Relaxed surfaces of ZnBeO2 (I-42d)

Miller indices refer to the conventional cell with roughly a = 4.3 Å, c = 7.8 Å. A slab's termination, or an adsorbate's site, needn't be the most stable one. Unless it was free, the lattice is the bulk crystal's, which may come from another functional.

A (110) slab (8 Be, 16 O and 8 Zn atoms), relaxed in r2SCAN:
32
Lattice="4.972 0 0 -1.3289 4.7911 0 0 0 24.8463" pbc="T T F"
O -0.574 3.998 7.005
Zn 2.335 0.131 7.255
O 2.785 1.929 7.361
Be 4.195 2.545 7.421
O 0.266 1.914 8.452
Be 1.847 2.398 8.625
Zn 3.614 4.783 8.631
O 1.84 4.029 8.844
O 2.508 1.633 9.983
Zn -0.651 2.374 10.183
Be 1.164 4.773 10.168
O -0.424 4.319 10.341
O 2.067 4.322 11.484
Zn 1.835 2.377 11.67
Be -1.317 4.766 11.663
O 0.025 1.622 11.862
O -0.639 4.018 12.985
Be -0.653 2.37 13.183
Zn 1.171 4.772 13.176
O 2.731 1.926 13.362
O 0.241 1.924 14.505
Be 1.829 2.377 14.678
Zn -1.315 4.77 14.663
O 1.844 4.029 14.864
O 2.505 1.633 16.002
Be 2.511 0.003 16.221
Zn 4.278 2.387 16.215
O -0.398 4.309 16.395
Be 4.859 0.15 17.425
O 2.121 4.325 17.486
Zn 1.671 2.526 17.592
O 0.09 1.602 17.841

A (102) slab (16 Be, 32 O and 16 Zn atoms), relaxed in r2SCAN:
64
Lattice="4.256 0 0 0 11.6237 0 0 0 24.4433" pbc="T T F"
O 3.353 1.673 7.012
O 2.983 10.119 7.122
O 3.549 4.343 7.218
Zn 4.092 11.609 7.232
Zn 4.076 8.617 7.285
Be 4.087 2.938 7.447
O 3.188 6.982 7.353
Be 4.077 5.751 7.482
Zn 2.151 1.343 8.527
Zn 2.13 4.287 8.538
O 1.054 5.903 8.471
O 1.324 8.606 8.538
Be 2.143 10.05 8.521
O 0.869 2.809 8.644
Be 2.12 7.152 8.554
O 1.098 11.326 8.709
O 3.212 10.149 9.835
O 3.481 1.241 10.028
Zn 0.024 8.503 10.045
Be 0.021 11.413 10.023
Be 0.022 2.696 10.089
Zn 4.249 5.601 10.131
O 2.932 7.065 10.056
O 3.2 3.949 10.235
O 1.078 2.784 11.349
Zn 2.148 1.139 11.463
Be 2.148 4.039 11.513
O 1.35 5.496 11.53
Be 2.144 6.952 11.502
Zn 2.152 9.856 11.457
O 0.824 11.304 11.466
O 1.082 8.211 11.67
O 3.21 7.034 12.773
Be 0.016 8.293 12.941
O 3.478 9.749 12.914
Be 0.02 11.206 12.93
Zn 0.02 2.482 12.981
O 2.952 3.94 12.977
Zn 0.024 5.389 12.987
O 3.206 0.837 13.095
O 1.072 11.296 14.208
Zn 2.121 9.644 14.312
Be 2.15 0.925 14.354
O 1.353 2.381 14.415
Be 2.149 3.832 14.42
Zn 2.152 6.742 14.398
O 0.804 8.179 14.387
O 1.084 5.096 14.608
O 3.226 3.919 15.735
O 2.997 0.813 15.8
Zn 0.023 2.278 15.916
Be 0.015 5.195 15.922
O 3.452 6.639 15.905
Be 4.248 8.093 15.889
Zn 0.002 10.958 15.906
O 3.182 9.342 15.972
Be 1.959 0.683 16.997
Be 1.949 9.494 16.962
O 1.06 8.263 17.09
Zn 1.964 3.636 17.211
Zn 1.948 6.628 17.158
O 1.421 10.902 17.226
O 0.855 5.126 17.322
O 1.225 1.948 17.431

A (103) slab (20 Be, 40 O and 20 Zn atoms), relaxed in r2SCAN with the first 30 atoms held:
80
Lattice="7.8069 0 0 2.3202 8.1897 0 0 0 25.1526" pbc="T T F"
Be 2.853 1.404 10.614
Be 4.013 5.498 10.614
O 4.299 2.1 11.033
O 5.459 6.195 11.033
Zn 5.596 0.626 11.175
Zn 6.756 4.721 11.175
O 7.33 1.515 11.455
O 8.49 5.61 11.455
Zn 1.693 3.944 11.735
Zn 2.853 8.039 11.735
O 2.41 0.423 11.877
O 3.57 4.518 11.877
Be 4.436 3.167 12.296
Be 5.596 7.262 12.296
O 6.026 3.548 12.576
O 7.186 7.643 12.576
Be 7.179 2.39 12.857
Be 8.339 6.484 12.857
O 8.625 3.086 13.276
O 9.785 7.181 13.276
Zn 2.116 1.612 13.417
Zn 3.276 5.707 13.417
O 3.849 2.501 13.698
O 5.01 6.596 13.698
Zn 4.859 0.835 13.978
Zn 6.019 4.93 13.978
O 6.737 1.409 14.119
O 7.897 5.504 14.119
Be 7.602 0.058 14.539
Be 8.763 4.153 14.539
O 7.001 0.065 6.849
Zn 0.745 1.207 7.05
O 2.369 2.162 7.324
Zn 1.901 6.492 7.357
O 3.81 6.586 7.524
Be 3.526 1.351 8.022
O 5.05 1.559 8.089
Be 4.721 5.507 8.105
O 6.264 5.609 8.132
Be 6.336 0.61 8.264
Be 7.407 4.737 8.625
O 8.919 5.208 8.607
Zn 2.319 3.618 8.698
O 7.767 1.176 8.905
Zn 3.561 7.853 9.018
O 4.068 4.536 9.183
O 2.99 0.481 9.254
Zn 5.191 2.939 9.418
Zn 6.399 7.076 9.421
O 7.073 3.566 9.624
O 8.251 7.612 9.582
Be 7.953 2.206 10.074
Be 9.089 6.306 10.075
O 1.726 2.594 10.319
O 2.848 6.626 10.362
O 1.382 0.4 14.789
O 2.534 4.581 14.836
Be 3.667 3.423 15.079
Be 4.873 7.496 15.075
O 5.13 4.147 15.547
O 6.274 8.145 15.558
Zn 6.361 2.62 15.718
Zn 7.609 6.73 15.737
O 8.135 3.442 15.882
O 9.393 7.454 15.987
Zn 1.382 1.823 16.127
O 3.265 2.432 16.225
Zn 2.594 5.755 16.463
Be 5.517 5.299 16.562
O 4.455 6.477 16.575
Be 4.178 1.191 16.849
O 5.745 1.347 16.986
Be 6.988 0.459 17.059
Be 8.167 4.439 17.114
O 6.96 5.419 17.077
O 0.532 0.894 17.639
O 1.757 4.534 17.818
Zn 4.412 7.989 17.808
Zn 2.637 2.866 18.092
O 3.36 1.09 18.29
